Relaxed crystal structures

K2Pb2Se3 (C2/c), relaxed in r2SCAN+rVV10:
{"group": "C2/c", "cell": {"a": 12.285, "b": 10.622, "c": 7.79, "beta": 114.85}, "sites": [["K", "8f", 0.0922, 0.18, 0.0293], ["Pb", "8f", 0.1621, 0.4134, 0.4975], ["Se", "4e", 0, 0.5847, 0.25], ["Se", "8f", 0.2005, 0.0891, 0.7381]]}
